Relaxed structures: bilayer Ni2AsTe2

The layers stand free in vacuum.

One layer alone (1 As, 2 Ni and 2 Te atoms), relaxed in r2SCAN+rVV10:
5
Lattice="3.6961 0 0 -1.8481 3.201 0 0 0 29.16" pbc="T T F"
Te 0 2.134 16.251
Ni 0 0 17.603
As 1.848 1.067 18.83
Ni 0 0 20.054
Te 0 2.134 21.406
